Relaxed structures from a DFT study of interstitial O in amorphous In-Ga-Zn oxide (In:Ga:Zn = 2:3:1)

They can include metastable forms and reference structures, such as a clean host or a free molecule. Learned potentials proposed many of the starting structures, and made any amorphous part.

A periodic cell (Ga36In24O103Zn12), relaxed in r2SCAN:
175
Lattice="13.0269 0 0 0 13.0269 0 0 0 13.0269" pbc="T T T"
O 0.787 0.533 0.04
O 9.513 1.71 0.015
O 6.525 6.271 0.106
Ga 3.87 9.749 0.184
Ga 9.574 8.745 0.263
O 11.256 9.64 0.419
O 5.544 10.647 0.549
Ga 9.938 0.033 0.559
O 3.194 8.036 0.553
O 3.274 0.233 0.75
Ga 1.927 11.985 0.854
O 8.443 12.072 0.928
In 4.35 3.967 1.094
Ga 4.841 12.361 1.093
O 6 2.574 1.207
O 0.558 6.305 1.231
Zn 6.806 9.216 1.217
In 9.977 3.352 1.288
O 12.054 2.849 1.43
O 2.456 3.132 1.353
Ga 12.609 4.697 1.361
O 3.37 10.952 1.808
In 12.72 0.89 1.871
Ga 6.661 6.222 1.94
O 9.425 8.161 1.991
O 0.45 11.789 1.981
O 10.762 0.295 2.22
O 10.861 5.101 2.175
Zn 3.931 7.387 2.191
In 12.346 10.046 2.216
O 5.929 7.894 2.343
O 6.036 12.984 2.419
O 8.235 5.562 2.547
O 5.37 5.027 2.635
Ga 7.568 11.887 2.553
Ga 6.685 1.741 2.695
O 8.549 2.467 2.678
Ga 9.842 6.538 2.909
O 0.917 8.983 2.949
Ga 1.749 3.053 3.024
O 2.903 5.961 2.97
O 7.457 10.074 2.998
O 0.511 4.412 3.159
In 0.986 6.863 3.167
O 1.09 1.35 3.333
O 10.73 10.321 3.491
In 2.662 10.228 3.585
Ga 9.134 9.329 3.698
O 3.742 8.469 3.799
O 12.053 6.654 3.901
O 8.169 12.86 3.938
In 9.798 1.128 4.008
Ga 4.082 5.021 3.999
Zn 5.683 9.271 3.986
In 7.966 4.062 4.078
O 6.193 2.726 4.173
O 3.199 3.387 4.203
In 11.81 4.522 4.299
O 9.523 7.645 4.421
O 11.274 2.451 4.629
O 4.679 10.851 4.56
O 9.823 4.863 4.858
O 1.507 11.131 4.968
In 1.154 0.164 5.08
O 3.318 0.471 5.182
O 1.77 7.029 5.211
Zn 11.531 7.909 5.185
Zn 11.179 11.201 5.162
O 7.205 5.447 5.372
O 8.556 2.343 5.514
Ga 3.564 7.709 5.498
O 8.688 10.117 5.469
Ga 3.187 2.235 5.645
O 4.349 5.889 5.607
Ga 4.641 12.312 5.601
O 9.984 12.723 5.802
O 5.421 8.281 5.858
O 12.467 12.55 5.948
Zn 9.054 6.335 5.991
In 7.992 12.097 5.972
O 6.189 0.16 6.053
O 1.407 2.052 6.136
O 11.915 9.616 6.094
In 6.595 2.204 6.189
O 0.805 7.562 6.198
Ga 6.28 6.647 6.329
In 10.23 3.203 6.386
O 12.16 4.379 6.587
O 3.023 9.15 6.584
In 0.986 9.889 6.587
O 4.519 2.713 6.836
O 10.762 7.137 6.818
O 1.947 4.624 7.005
O 7.804 7.491 7.04
Ga 7.97 9.267 6.97
Ga 11.21 0.123 7.138
Ga 0.585 3.358 7.118
Ga 4.761 9.7 7.112
O 6.538 10.431 7.161
O 4.262 11.593 7.364
Ga 1.396 6.304 7.482
In 4.021 4.843 7.571
O 9.414 4.666 7.712
O 11.012 1.806 7.751
O 5.85 5.79 7.924
O 1.256 11.545 7.917
O 3.082 6.743 8.047
In 11.015 8.876 7.952
O 8.112 12.616 8.117
O 7.054 2.775 8.171
In 11.226 5.716 8.247
O 9.151 9.661 8.357
Zn 6.152 11.88 8.517
Ga 2.915 12.093 8.523
O 2.861 0.945 8.617
O 12.927 9.383 8.647
O 11.219 11.903 8.566
Ga 4.484 1.926 8.652
O 0.147 6.549 8.737
O 4.823 8.924 8.848
O 0.421 2.887 8.879
Ga 8.207 4.02 8.922
O 5.571 0.61 9.197
Ga 12.917 11.456 9.178
O 4.083 3.594 9.264
Zn 11.143 2.555 9.512
Ga 3.597 7.71 9.516
In 9.263 11.463 9.498
In 7.582 1.146 9.568
Ga 1.444 1.556 9.624
Ga 6.384 6.402 9.565
O 10.719 7.415 9.606
O 9.188 2.674 9.888
Ga 0.296 7.999 9.876
O 11.418 4.617 9.989
O 0.404 0.087 10.076
O 7.184 7.963 10.145
O 3.168 11.306 10.096
O 7.635 5.221 10.193
O 6.741 10.906 10.206
Zn 9.107 8.336 10.317
O 2.105 8.484 10.323
Ga 5.92 9.313 10.342
O 4.659 6.399 10.386
O 10.117 10.057 10.846
Ga 1.958 10.296 10.911
O 0.072 10.648 10.903
O 8.565 12.814 10.934
In 0.168 3.886 10.99
O 1.677 5.396 10.955
O 1.864 2.528 11.15
In 3.447 4.32 11.07
O 11.911 2.152 11.22
O 7.065 2.357 11.312
In 11.231 6.258 11.455
O 12.903 7.594 11.596
Ga 12.576 0.551 11.688
Ga 8.82 2.753 11.712
O 4.737 8.886 11.681
Ga 11.512 10.578 11.89
Zn 8.078 5.811 12.117
O 9.526 7.262 12.135
In 7.287 11.587 12.171
O 4.288 2.785 12.266
Zn 4.878 7.001 12.357
O 11.278 12.39 12.395
Ga 5.84 1.822 12.523
O 5.817 0.019 12.618
O 9.176 4.311 12.598
O 12.224 4.828 12.577
In 1.672 6.725 12.603
O 2.256 10.566 12.662
O 8 9.573 12.807
Zn 2.495 1.784 12.894
O 3.661 5.497 12.852

A periodic cell (Ga36In24O103Zn12), relaxed in HSE06:
175
Lattice="13.0269 0 0 0 13.0269 0 0 0 13.0269" pbc="T T T"
O 9.516 1.707 0.019
O 0.778 0.546 0.053
O 6.53 6.28 0.112
Ga 3.859 9.732 0.184
Ga 9.572 8.745 0.254
O 11.253 9.643 0.411
O 3.191 8.011 0.541
Ga 9.946 0.04 0.57
O 5.52 10.638 0.564
O 3.278 0.2 0.742
Ga 1.93 11.961 0.865
O 8.45 12.08 0.92
In 4.349 3.95 1.083
Ga 4.853 12.354 1.086
O 5.993 2.57 1.198
O 0.558 6.292 1.242
Zn 6.806 9.23 1.221
In 9.964 3.352 1.292
O 12.027 2.853 1.425
O 2.48 3.106 1.373
Ga 12.583 4.702 1.371
O 3.34 10.927 1.815
In 12.717 0.901 1.871
Ga 6.634 6.218 1.943
O 9.407 8.159 1.976
O 0.431 11.787 1.957
O 10.769 0.308 2.226
O 10.839 5.113 2.183
Zn 3.921 7.393 2.198
In 12.345 10.05 2.201
O 5.923 7.896 2.343
O 6.051 12.993 2.406
Ga 7.58 11.898 2.546
O 5.326 5.035 2.621
O 8.2 5.559 2.563
Ga 6.684 1.755 2.69
O 8.546 2.478 2.683
Ga 9.794 6.536 2.886
O 0.9 8.985 2.937
Ga 1.744 3.044 3.029
O 2.88 5.979 2.984
O 7.472 10.087 2.991
O 0.488 4.378 3.146
In 0.982 6.874 3.17
O 1.077 1.343 3.336
O 10.746 10.309 3.488
In 2.652 10.22 3.591
Ga 9.141 9.338 3.692
O 3.734 8.476 3.806
O 12.1 6.624 3.942
O 8.189 12.858 3.933
In 9.794 1.14 4.009
Ga 4.053 5.029 3.999
Zn 5.671 9.277 3.988
In 7.971 4.061 4.1
O 6.208 2.726 4.181
O 3.188 3.389 4.21
In 11.808 4.527 4.308
O 9.549 7.65 4.397
O 11.252 2.465 4.627
O 4.671 10.859 4.556
O 9.822 4.859 4.868
O 1.509 11.13 4.97
In 1.166 0.165 5.083
O 3.322 0.473 5.199
O 1.767 7.069 5.219
Zn 11.535 7.896 5.187
Zn 11.199 11.197 5.163
O 7.209 5.472 5.357
O 8.555 2.35 5.519
Ga 3.565 7.715 5.502
O 8.676 10.122 5.461
Ga 3.19 2.237 5.65
O 4.34 5.89 5.605
Ga 4.644 12.307 5.607
O 9.994 12.719 5.797
O 5.415 8.28 5.863
O 12.475 12.571 5.935
O 6.202 0.151 6.032
Zn 9.056 6.352 5.975
In 8.008 12.101 5.963
O 1.415 2.054 6.137
O 11.935 9.61 6.098
In 6.601 2.185 6.191
O 0.84 7.561 6.209
Ga 6.283 6.655 6.327
In 10.229 3.207 6.386
O 12.166 4.371 6.59
O 3.026 9.153 6.592
In 0.995 9.892 6.591
O 4.524 2.712 6.839
O 10.764 7.134 6.825
O 1.953 4.625 7.018
O 7.807 7.508 7.021
Ga 7.974 9.28 6.971
Ga 11.218 0.135 7.125
Ga 0.592 3.358 7.121
Ga 4.761 9.698 7.123
O 6.534 10.425 7.166
O 4.261 11.594 7.367
Ga 1.403 6.301 7.494
In 4.025 4.85 7.576
O 11.002 1.81 7.743
O 9.438 4.652 7.731
O 5.847 5.801 7.918
In 11.027 8.865 7.946
O 1.256 11.537 7.921
O 3.084 6.734 8.062
O 8.115 12.608 8.108
O 7.084 2.769 8.157
In 11.234 5.715 8.248
O 9.178 9.674 8.336
Zn 6.163 11.873 8.527
Ga 2.912 12.096 8.522
O 2.858 0.946 8.633
O 11.23 11.928 8.562
Ga 4.474 1.928 8.65
O 0.148 6.558 8.734
O 12.917 9.388 8.651
O 0.423 2.882 8.876
Ga 8.219 4.014 8.928
O 4.821 8.931 8.857
O 5.583 0.626 9.17
Ga 12.917 11.46 9.179
O 4.081 3.599 9.263
Zn 11.138 2.565 9.508
Ga 3.602 7.714 9.517
In 9.287 11.473 9.474
In 7.586 1.146 9.554
Ga 1.435 1.557 9.632
Ga 6.384 6.402 9.56
O 10.729 7.418 9.602
O 9.185 2.672 9.904
Ga 0.307 8.006 9.87
O 11.434 4.634 9.993
O 0.407 0.086 10.086
O 7.188 7.964 10.13
O 3.146 11.323 10.098
O 7.629 5.217 10.185
O 6.721 10.902 10.223
Zn 9.117 8.343 10.311
O 2.108 8.502 10.297
O 4.665 6.408 10.379
Ga 5.919 9.303 10.352
O 10.116 10.076 10.836
Ga 1.953 10.3 10.91
O 0.067 10.65 10.901
O 8.561 12.805 10.9
In 0.154 3.881 11.008
O 1.67 5.373 10.984
In 3.426 4.288 11.073
O 11.923 2.149 11.207
O 1.854 2.528 11.155
O 7.062 2.33 11.309
In 11.255 6.279 11.444
O 12.928 7.587 11.589
Ga 12.581 0.554 11.695
Ga 8.805 2.74 11.723
O 4.742 8.877 11.69
Ga 11.506 10.59 11.886
Zn 8.082 5.81 12.117
O 9.544 7.262 12.127
In 7.306 11.593 12.157
O 4.282 2.763 12.262
Zn 4.875 6.981 12.349
O 11.28 12.398 12.398
Ga 5.836 1.808 12.519
O 5.834 0.007 12.621
O 9.136 4.289 12.624
O 12.213 4.844 12.581
In 1.668 6.696 12.62
O 2.257 10.558 12.658
O 3.667 5.465 12.838
O 8.005 9.588 12.808
Zn 2.494 1.767 12.905

A periodic cell (Ga36In24O103Zn12, charge -1, net moment 1 μB), relaxed in r2SCAN:
175
Lattice="13.0269 0 0 0 13.0269 0 0 0 13.0269" pbc="T T T"
O 0.782 0.524 0.036
O 9.516 1.715 0.025
O 6.541 6.301 0.094
Ga 3.877 9.741 0.19
Ga 9.586 8.738 0.276
O 11.278 9.618 0.426
O 3.195 8.028 0.541
Ga 9.93 0.036 0.57
O 5.547 10.644 0.577
O 3.26 0.212 0.764
Ga 1.919 11.953 0.86
O 8.428 12.084 0.934
In 4.341 3.982 1.108
Ga 4.832 12.353 1.109
O 5.98 2.556 1.215
Zn 6.814 9.21 1.231
O 2.452 3.124 1.342
In 9.996 3.358 1.293
O 0.582 6.327 1.289
O 12.077 2.86 1.431
Ga 12.624 4.723 1.38
O 3.353 10.927 1.825
In 12.72 0.884 1.864
Ga 6.689 6.221 1.927
O 9.461 8.156 2.003
O 0.424 11.761 1.956
O 10.757 0.318 2.225
O 10.878 5.097 2.183
Zn 3.939 7.377 2.174
In 12.357 9.997 2.25
O 5.934 7.884 2.348
O 6.027 12.978 2.432
O 5.449 4.987 2.636
O 8.265 5.583 2.551
Ga 7.562 11.878 2.562
Ga 6.682 1.738 2.703
O 8.547 2.474 2.673
O 2.974 5.862 2.844
Ga 1.762 3.051 3.021
Ga 9.889 6.548 2.954
O 0.926 8.941 3.01
O 7.461 10.067 3.005
O 0.532 4.414 3.181
O 1.091 1.351 3.32
In 1.058 6.805 3.271
O 10.709 10.36 3.466
In 2.667 10.203 3.623
Ga 9.146 9.326 3.718
O 3.724 8.427 3.796
O 12.047 6.657 3.901
O 8.162 12.865 3.937
In 9.787 1.141 4.017
Ga 4.126 5.005 3.98
Zn 5.671 9.237 3.998
In 7.971 4.074 4.065
O 6.195 2.725 4.179
O 3.218 3.375 4.191
In 11.82 4.517 4.304
O 9.512 7.653 4.441
O 11.274 2.451 4.631
O 4.683 10.841 4.573
O 9.838 4.869 4.851
O 1.469 11.163 4.936
In 1.141 0.188 5.082
Zn 11.123 11.253 5.141
O 3.313 0.478 5.176
O 1.944 6.7 5.247
Zn 11.671 7.901 5.272
O 7.266 5.415 5.424
O 8.557 2.358 5.509
Ga 3.539 7.667 5.516
O 8.662 10.127 5.478
Ga 3.188 2.244 5.648
O 4.456 5.83 5.587
Ga 4.635 12.321 5.596
O 5.408 8.26 5.848
O 9.951 12.754 5.82
O 12.438 12.599 5.931
O 6.18 0.176 6.046
Zn 9.065 6.354 6
In 7.97 12.099 5.98
O 1.408 2.064 6.137
O 11.787 9.728 6.131
In 6.598 2.224 6.195
Ga 6.27 6.616 6.316
O 0.495 7.859 6.292
In 10.23 3.217 6.388
O 3.015 9.197 6.503
O 12.177 4.38 6.574
In 0.932 9.927 6.557
O 4.522 2.704 6.844
O 10.736 7.144 6.834
O 1.956 4.616 7.049
O 7.775 7.493 7.047
Ga 7.948 9.266 6.976
Ga 0.606 3.378 7.14
Ga 1.387 6.417 7.148
Ga 4.741 9.708 7.069
Ga 11.196 0.133 7.151
O 6.519 10.442 7.152
O 4.25 11.611 7.36
In 3.989 4.861 7.575
O 9.461 4.671 7.739
O 10.972 1.812 7.765
O 5.842 5.773 7.925
O 3.083 6.809 7.891
O 1.221 11.555 7.909
In 10.995 8.897 7.952
O 8.091 12.613 8.129
O 7.087 2.78 8.172
In 11.301 5.727 8.236
O 9.114 9.648 8.387
Zn 6.13 11.881 8.525
Ga 2.886 12.087 8.509
O 2.844 0.942 8.616
Ga 4.464 1.924 8.65
O 0.258 6.497 8.63
O 11.198 11.918 8.581
O 12.877 9.411 8.706
O 4.811 8.945 8.821
O 0.387 2.867 8.885
Ga 8.233 4.031 8.926
O 5.566 0.622 9.199
Ga 12.892 11.429 9.191
O 4.089 3.596 9.267
Ga 3.573 7.701 9.408
Zn 11.147 2.568 9.52
In 9.25 11.463 9.508
In 7.579 1.155 9.57
Ga 1.423 1.545 9.624
Ga 6.377 6.403 9.551
O 10.745 7.411 9.603
Ga 0.333 7.927 9.792
O 9.19 2.681 9.912
O 11.441 4.632 9.998
O 0.375 0.088 10.066
O 7.176 7.962 10.142
O 3.139 11.312 10.088
O 7.63 5.224 10.194
O 6.723 10.905 10.212
O 4.629 6.422 10.337
Zn 9.113 8.337 10.304
O 2.115 8.486 10.259
Ga 5.902 9.307 10.323
O 10.115 10.062 10.858
Ga 1.948 10.274 10.902
O 0.08 10.692 10.947
O 8.547 12.814 10.943
In 0.166 3.881 11.01
O 1.677 5.378 10.991
O 1.859 2.514 11.147
In 3.442 4.304 11.072
O 11.904 2.153 11.238
O 7.055 2.351 11.326
In 11.252 6.279 11.447
O 12.945 7.58 11.543
Ga 12.565 0.541 11.688
Ga 8.807 2.756 11.729
O 4.764 8.897 11.699
Ga 11.515 10.574 11.904
Zn 8.09 5.824 12.107
O 9.537 7.27 12.126
In 7.275 11.577 12.178
O 4.275 2.772 12.275
Zn 4.879 7.006 12.323
O 11.262 12.391 12.405
Ga 5.826 1.811 12.532
O 5.801 0.008 12.625
O 9.165 4.313 12.614
O 12.24 4.86 12.594
In 1.664 6.715 12.626
O 2.274 10.555 12.651
O 3.697 5.492 12.831
O 8.013 9.575 12.828
Zn 2.492 1.766 12.897

A periodic cell (Ga36In24O103Zn12, charge -1, net moment 1 μB), relaxed in HSE06:
175
Lattice="13.0269 0 0 0 13.0269 0 0 0 13.0269" pbc="T T T"
O 9.518 1.714 0.03
O 0.773 0.541 0.051
O 6.546 6.313 0.102
Ga 3.866 9.723 0.188
Ga 9.58 8.741 0.26
O 11.27 9.622 0.417
O 3.193 8 0.527
Ga 9.941 0.043 0.582
O 5.52 10.635 0.591
O 3.265 0.173 0.753
Ga 1.924 11.924 0.874
O 8.44 12.09 0.925
In 4.348 3.956 1.094
Ga 4.85 12.347 1.096
O 5.984 2.552 1.203
Zn 6.814 9.225 1.237
In 9.982 3.361 1.295
O 0.581 6.317 1.298
O 12.045 2.869 1.428
O 2.483 3.095 1.365
Ga 12.596 4.732 1.392
O 3.32 10.892 1.83
In 12.717 0.9 1.864
Ga 6.657 6.217 1.932
O 0.409 11.759 1.934
O 9.43 8.155 1.98
O 10.766 0.329 2.232
O 10.851 5.115 2.191
Zn 3.926 7.384 2.184
In 12.355 10.004 2.233
O 5.924 7.888 2.354
O 6.046 12.988 2.414
O 5.398 4.995 2.619
O 8.225 5.573 2.563
Ga 7.577 11.889 2.554
Ga 6.686 1.752 2.697
O 8.547 2.485 2.679
O 2.944 5.886 2.87
Ga 9.826 6.546 2.918
Ga 1.759 3.045 3.026
O 0.903 8.945 3.008
O 7.478 10.081 2.998
O 0.508 4.381 3.166
O 1.078 1.347 3.323
In 1.056 6.816 3.277
O 10.723 10.348 3.46
In 2.652 10.198 3.628
Ga 9.153 9.335 3.71
O 3.706 8.433 3.808
O 12.106 6.624 3.947
O 8.182 12.866 3.931
In 9.786 1.153 4.018
Ga 4.097 5.014 3.983
Zn 5.649 9.239 4.003
In 7.979 4.07 4.09
O 6.212 2.724 4.184
O 3.207 3.378 4.201
In 11.818 4.526 4.316
O 9.546 7.657 4.409
O 11.254 2.468 4.63
O 4.672 10.852 4.56
O 9.836 4.863 4.865
O 1.477 11.169 4.941
In 1.151 0.194 5.083
Zn 11.139 11.248 5.141
O 3.317 0.481 5.193
O 1.93 6.729 5.272
Zn 11.689 7.891 5.278
O 7.266 5.458 5.387
O 8.555 2.365 5.516
Ga 3.533 7.674 5.526
O 8.656 10.132 5.471
O 4.446 5.831 5.588
Ga 4.635 12.314 5.602
Ga 3.192 2.247 5.654
O 9.961 12.752 5.813
O 5.398 8.259 5.853
O 12.445 12.621 5.918
O 6.192 0.163 6.024
Zn 9.069 6.378 5.975
In 7.985 12.103 5.969
O 1.416 2.067 6.14
O 11.806 9.726 6.134
In 6.602 2.2 6.196
Ga 6.27 6.624 6.312
O 0.523 7.874 6.318
In 10.23 3.221 6.389
O 3.02 9.204 6.517
O 12.182 4.373 6.58
In 0.943 9.939 6.559
O 4.529 2.701 6.847
O 10.742 7.143 6.838
O 7.777 7.51 7.024
Ga 7.952 9.279 6.976
Ga 11.204 0.144 7.137
Ga 0.614 3.381 7.145
O 1.964 4.618 7.063
Ga 4.743 9.705 7.085
Ga 1.4 6.418 7.166
O 6.515 10.436 7.153
O 4.25 11.613 7.366
In 3.994 4.869 7.58
O 10.965 1.815 7.757
O 9.483 4.656 7.757
O 5.843 5.781 7.917
O 3.089 6.805 7.906
In 11.006 8.889 7.942
O 1.222 11.548 7.916
O 8.095 12.604 8.118
O 7.116 2.773 8.157
In 11.308 5.727 8.235
O 9.138 9.659 8.369
Zn 6.141 11.875 8.534
Ga 2.885 12.091 8.511
O 2.842 0.944 8.634
Ga 4.456 1.928 8.649
O 0.257 6.505 8.63
O 11.209 11.941 8.576
O 12.862 9.418 8.715
O 4.811 8.953 8.834
O 0.389 2.861 8.883
Ga 8.245 4.025 8.932
O 5.579 0.638 9.174
Ga 12.891 11.432 9.193
O 4.085 3.601 9.268
Ga 3.578 7.708 9.414
Zn 11.146 2.578 9.513
Ga 6.377 6.402 9.546
In 9.274 11.473 9.483
In 7.585 1.154 9.555
Ga 1.415 1.547 9.632
O 10.76 7.417 9.598
Ga 0.336 7.935 9.787
O 9.19 2.678 9.924
O 11.457 4.649 10.001
O 0.378 0.086 10.078
O 7.182 7.962 10.125
O 3.116 11.327 10.092
O 7.624 5.22 10.185
O 2.113 8.502 10.236
O 6.706 10.9 10.227
O 4.638 6.434 10.33
Zn 9.124 8.343 10.294
Ga 5.905 9.297 10.335
O 10.111 10.082 10.852
Ga 1.941 10.275 10.901
O 0.073 10.692 10.946
O 8.546 12.805 10.907
In 0.151 3.877 11.031
O 1.669 5.352 11.027
In 3.418 4.266 11.078
O 11.915 2.151 11.226
O 1.848 2.514 11.154
O 7.058 2.327 11.32
In 11.273 6.297 11.436
O 12.967 7.571 11.538
Ga 12.571 0.546 11.695
Ga 8.798 2.743 11.736
O 4.77 8.887 11.708
Ga 11.508 10.587 11.902
Zn 8.091 5.821 12.107
O 9.552 7.27 12.115
In 7.3 11.582 12.162
O 4.272 2.74 12.269
Zn 4.877 6.984 12.315
O 11.265 12.399 12.409
Ga 5.829 1.797 12.524
O 9.13 4.293 12.634
O 12.226 4.875 12.601
In 1.656 6.69 12.642
O 2.272 10.541 12.648
O 5.824 13.022 12.624
O 3.709 5.454 12.818
O 8.012 9.59 12.825
Zn 2.492 1.746 12.909

A periodic cell (Ga36In24O103Zn12, charge -2), relaxed in r2SCAN:
175
Lattice="13.0269 0 0 0 13.0269 0 0 0 13.0269" pbc="T T T"
O 0.77 0.498 0.059
O 9.514 1.709 0.057
O 6.515 6.244 0.144
Ga 9.54 8.789 0.171
Ga 3.923 9.703 0.256
O 11.262 9.555 0.4
Ga 9.931 0.021 0.583
O 3.287 7.96 0.607
O 5.577 10.663 0.624
O 3.224 0.134 0.771
Ga 1.892 11.839 0.913
O 8.429 12.07 0.968
In 4.379 3.962 1.102
Ga 4.83 12.347 1.128
O 6.043 2.597 1.221
In 10.023 3.357 1.337
O 0.646 6.252 1.308
Zn 6.873 9.199 1.29
O 12.066 2.797 1.412
O 2.514 3.072 1.376
Ga 12.652 4.668 1.406
In 12.719 0.784 1.892
O 9.153 8.227 1.882
O 3.386 10.892 1.852
O 0.344 11.639 1.918
Ga 6.675 6.247 1.99
O 10.739 0.305 2.243
O 10.944 5.105 2.313
In 12.301 9.717 2.312
Zn 3.845 7.412 2.36
O 5.917 7.904 2.401
O 6.027 13.024 2.437
O 8.29 5.589 2.527
O 5.275 5.112 2.639
Ga 7.536 11.893 2.591
Ga 6.717 1.767 2.721
O 8.59 2.472 2.711
Ga 9.953 6.73 2.742
O 1.142 8.98 2.87
Ga 1.768 2.976 3.029
O 11.741 7.674 3.031
O 0.488 4.276 3.136
O 2.763 6.014 3.15
O 7.424 10.1 3.069
O 1.105 1.269 3.345
In 0.857 6.941 3.31
O 10.648 10.398 3.459
Ga 9.106 9.358 3.726
In 2.751 10.174 3.67
Ga 4.016 5.059 4.045
O 3.793 8.416 4.033
O 8.146 12.861 3.976
In 9.802 1.082 4.051
In 8.055 4.102 4.08
Zn 5.678 9.198 4.105
O 6.237 2.787 4.174
O 3.216 3.358 4.2
In 11.851 4.366 4.379
O 9.433 7.619 4.363
O 4.761 10.882 4.6
O 11.301 2.34 4.723
O 9.887 4.786 4.969
O 12.831 6.143 5.045
Zn 11.49 7.778 5.018
O 1.538 11.126 4.972
In 1.176 0.132 5.138
Zn 11.228 11.146 5.141
O 3.346 0.465 5.218
O 7.227 5.454 5.376
O 8.565 2.312 5.535
O 8.721 10.083 5.518
O 4.361 5.888 5.641
Ga 4.69 12.334 5.65
Ga 3.203 2.234 5.663
O 1.606 7.758 5.668
O 9.983 12.662 5.832
Ga 3.497 7.765 5.856
Zn 9.044 6.339 5.95
O 5.459 8.283 6.01
O 12.02 9.51 6
In 7.991 12.071 6.022
O 12.459 12.519 5.95
O 6.231 0.206 6.073
O 1.434 2.022 6.186
In 6.604 2.258 6.196
Ga 6.271 6.607 6.378
In 10.207 3.13 6.478
Ga 0.958 6.291 6.578
In 1.08 9.823 6.566
O 10.729 7.137 6.749
O 12.102 4.191 6.773
O 1.891 4.676 6.801
O 3.169 9.417 6.774
O 4.533 2.718 6.851
Ga 8.024 9.218 7.011
O 7.815 7.448 7.104
Ga 11.207 0.052 7.166
Ga 0.644 3.342 7.191
Ga 4.911 9.772 7.213
O 6.663 10.478 7.209
O 4.409 11.706 7.471
In 3.891 4.933 7.584
O 10.941 1.699 7.844
O 9.418 4.652 7.772
O 3.154 6.887 7.796
In 11.109 8.857 7.864
O 1.277 11.581 7.884
O 5.855 5.711 7.958
O 7.096 2.772 8.194
In 11.248 5.701 8.197
O 0.202 6.635 8.244
O 8.149 12.616 8.179
O 9.232 9.61 8.387
Ga 2.937 12.062 8.528
O 13.011 9.376 8.605
O 11.247 11.814 8.578
Zn 6.18 11.932 8.614
O 2.9 0.923 8.669
Ga 4.503 1.945 8.655
O 0.498 2.863 8.94
O 4.945 8.951 8.918
Ga 8.205 4.036 8.972
O 3.986 3.607 9.227
Ga 12.97 11.415 9.176
O 5.611 0.681 9.288
Ga 3.649 7.705 9.341
Zn 11.168 2.568 9.532
O 10.797 7.394 9.545
In 9.284 11.428 9.546
In 7.645 1.163 9.6
Ga 6.378 6.385 9.581
Ga 0.462 7.835 9.648
Ga 1.485 1.51 9.681
O 9.219 2.711 9.946
O 11.509 4.645 9.981
O 0.386 0.075 10.089
O 3.128 11.295 10.121
O 7.238 7.92 10.173
Zn 9.171 8.303 10.227
O 2.182 8.448 10.215
O 6.777 10.898 10.239
O 7.61 5.201 10.257
O 4.636 6.422 10.358
Ga 6 9.279 10.439
O 1.671 5.362 10.944
O 10.117 10.028 10.911
Ga 1.972 10.208 10.924
O 0.098 10.63 10.917
O 8.588 12.806 10.975
In 0.18 3.85 11.052
In 3.437 4.279 11.077
O 11.908 2.143 11.249
O 1.878 2.485 11.216
O 7.099 2.364 11.35
In 11.293 6.286 11.421
O 13.023 7.517 11.405
Ga 12.567 0.53 11.711
Ga 8.844 2.776 11.767
O 4.826 8.884 11.777
Ga 11.553 10.552 11.919
O 9.559 7.253 12.095
Zn 8.092 5.832 12.164
In 7.277 11.594 12.209
O 4.31 2.762 12.277
Zn 4.862 6.985 12.39
O 11.261 12.371 12.404
Ga 5.867 1.82 12.543
O 5.8 0.023 12.646
O 12.24 4.858 12.617
In 1.689 6.67 12.636
O 9.2 4.326 12.663
O 2.292 10.459 12.68
O 3.65 5.451 12.836
O 7.937 9.584 12.76
Zn 2.5 1.71 12.94
